Relaxed surfaces of Ti21Se42Li2ZnI (R3)

Miller indices refer to the conventional cell with roughly a = 9.4 Å, c = 67.0 Å. A slab's termination, or an adsorbate's site, needn't be the most stable one. Unless it was free, the lattice is the bulk crystal's, which may come from another functional.

A (0001) slab (1 I, 2 Li, 42 Se, 21 Ti and 1 Zn atoms), relaxed in r2SCAN+rVV10 with the first 37 atoms held:
67
Lattice="9.3983 0 0 -4.6992 8.1392 0 0 0 34.0504" pbc="T T F"
Li 0 5.426 11.988
Se 0 0 13.589
Se 6.039 1.157 13.593
Se 2.682 2.331 13.593
Se -0.677 3.468 13.604
Se 5.377 4.651 13.593
Se 2.034 5.819 13.604
Se -1.357 6.991 13.604
Ti 4.012 0.807 15.116
Ti 0.687 1.905 15.123
Ti 6.693 3.07 15.116
Ti 3.393 4.261 15.116
Ti 0 5.426 15.119
Ti -3.392 6.592 15.123
Ti 2.706 7.781 15.123
Se 2.017 0.382 16.648
Se 8.059 1.556 16.648
Se 1.358 3.86 16.639
Se -2.035 5.033 16.639
Se 4.022 6.201 16.648
Se 0.677 7.385 16.639
Se 4.699 2.713 16.652
Li 0 5.426 18.237
Se 0 0 19.822
Se 6.056 1.175 19.815
Se 2.689 2.307 19.815
Se -0.689 3.474 19.843
Se 5.353 4.657 19.815
Se 2.035 5.806 19.843
Se -1.346 6.999 19.843
Ti 4.129 0.786 21.337
Ti 0.682 1.935 21.328
Ti 6.653 3.183 21.337
Ti 3.315 4.171 21.337
Ti -3.365 6.581 21.328
Ti 2.682 7.763 21.328
Ti 0 5.426 21.4
Se -0.675 3.476 7.346
Se 2.026 5.816 7.346
Se -1.351 6.986 7.346
Se 0 0 7.353
Se 6.039 1.153 7.36
Se 2.678 2.333 7.36
Se 5.38 4.653 7.36
Ti 0 5.426 8.811
Ti 4.004 0.796 8.875
Ti 0.663 1.924 8.88
Ti 6.707 3.07 8.875
Ti 3.386 4.274 8.875
Ti -3.365 6.603 8.88
Ti 2.701 7.752 8.88
Se 2.012 0.389 10.41
Se 8.056 1.548 10.41
Se 4.699 2.713 10.406
Se 1.352 3.869 10.385
Se -2.025 5.034 10.385
Se 4.03 6.203 10.41
Se 0.673 7.376 10.385
Se 2.041 0.38 22.887
Se 8.048 1.578 22.887
Se 4.699 2.713 22.879
Se 1.342 3.857 22.887
Se -2.03 5.049 22.887
Se 4.008 6.181 22.887
Se 0.688 7.373 22.887
Zn 0 0 24.32
I 0 0 26.741

A (0001) slab (1 I, 2 Li, 42 Se, 21 Ti and 1 Zn atoms), relaxed in r2SCAN+rVV10 with the first 31 atoms held:
67
Lattice="9.3983 0 0 -4.6992 8.1392 0 0 0 35.6369" pbc="T T F"
Zn 0 0 11.802
I 0 0 14.236
Se 4.021 0.761 17.4
Se 0.683 1.943 17.426
Se 6.728 3.102 17.4
Se 3.348 4.276 17.4
Se 0 5.426 17.411
Se -3.358 6.576 17.426
Se 2.675 7.759 17.426
Ti 2.007 0.356 18.932
Ti 8.087 1.56 18.932
Ti 4.699 2.713 18.859
Ti 1.336 3.892 18.938
Ti -1.997 5.036 18.938
Ti 4.004 6.223 18.932
Ti 0.661 7.35 18.938
Se 6.048 1.157 20.438
Se 2.677 2.322 20.438
Se 5.372 4.659 20.438
Se 0 0 20.463
Se -0.669 3.49 20.467
Se 2.011 5.815 20.467
Se -1.342 6.974 20.467
Li 4.699 2.713 22.039
Se 0.678 1.938 23.643
Se 0 5.426 23.639
Se -3.36 6.583 23.643
Se 2.682 7.757 23.643
Se 4.022 0.755 23.654
Se 6.733 3.106 23.654
Se 3.342 4.278 23.654
Se 0 0 7.329
Se 6.057 1.171 7.336
Se 2.685 2.308 7.336
Se -0.687 3.49 7.331
Se 5.356 4.66 7.336
Se 2.02 5.799 7.331
Se -1.333 6.989 7.331
Ti 4.123 0.772 8.842
Ti 0.642 1.96 8.825
Ti 6.668 3.185 8.842
Ti 3.306 4.182 8.842
Ti -3.323 6.604 8.825
Ti 2.681 7.715 8.825
Ti 0 5.426 8.859
Se 2.039 0.393 10.392
Se 8.039 1.57 10.392
Se 4.699 2.713 10.38
Se 1.333 3.862 10.384
Se -2.021 5.054 10.384
Se 4.02 6.177 10.392
Se 0.688 7.363 10.384
Ti 4.699 2.713 25.132
Ti 1.991 0.35 25.161
Ti 8.1 1.549 25.161
Ti 1.302 3.881 25.169
Ti -1.989 5.071 25.169
Ti 4.007 6.24 25.161
Ti 0.687 7.326 25.169
Se 0 0 26.703
Se 6.056 1.149 26.705
Se 2.666 2.32 26.705
Se -0.678 3.488 26.701
Se 5.375 4.67 26.705
Se 2.017 5.808 26.701
Se -1.339 6.982 26.701
Li 4.699 2.713 28.118
